Relaxed point defects in BNiCo5Sc2 (I4mm)

Each is one defect in a periodic cell, named by the atoms that it adds and removes. Nearby atoms may have rearranged, and its site needn't be the most stable one. Unless it was free, the lattice is the bulk crystal's, which may come from another functional.

One interstitial H atom (B5Co25HNi5Sc10, net moment 17.8 μB), relaxed in r2SCAN with the lattice free:
46
Lattice="0 0 7.5551 2.6422 7.9265 3.7775 -10.5686 -5.2843 -7.5551" pbc="T T T"
Co -9.317 -4.046 -3.752
B -7.955 -2.627 -3.782
Co -6.537 -1.265 -3.754
Sc -5.284 -2.64 -1.865
Sc -7.924 -0.007 -1.869
Co -5.28 -0.007 -1.949
Sc -5.292 2.634 -1.874
Ni -7.924 -2.651 -1.81
Ni -7.924 2.638 -1.81
Co -9.174 -3.894 0.026
Co -9.182 -1.394 0.024
Co -6.693 -1.413 0.026
Co -3.885 -1.399 0.026
B -5.303 -0.038 -0.004
Co -6.666 1.381 0.024
Co -3.919 1.354 0.02
Co -1.358 1.357 0.02
Co -3.922 3.914 0.02
H -2.64 2.635 0.064
Co -7.925 -2.65 1.829
Co -7.923 2.637 1.829
Co -2.64 2.635 1.835
Sc -5.284 -2.639 1.904
Sc -7.924 -0.007 1.909
Sc -2.637 -0.015 1.912
Sc -5.29 2.633 1.912
Sc 0.011 2.638 1.912
Ni -5.279 -0.007 1.967
Ni 0 5.278 1.967
Co -4.037 -1.256 3.803
Co -6.518 1.225 3.804
Co -4.026 1.244 3.8
Co -1.248 1.249 3.8
B -7.893 2.614 3.773
B -2.64 2.635 3.775
Co -4.031 4.021 3.8
Co -1.254 4.027 3.8
Co 1.238 4.046 3.804
Co 1.257 6.536 3.801
Co 0.001 5.278 5.606
Sc -2.638 -0.017 5.681
Ni -2.64 2.635 5.736
Sc 0.013 2.637 5.681
Co -1.361 3.917 7.575
B 0.024 5.309 7.551
Co 1.413 6.684 7.581
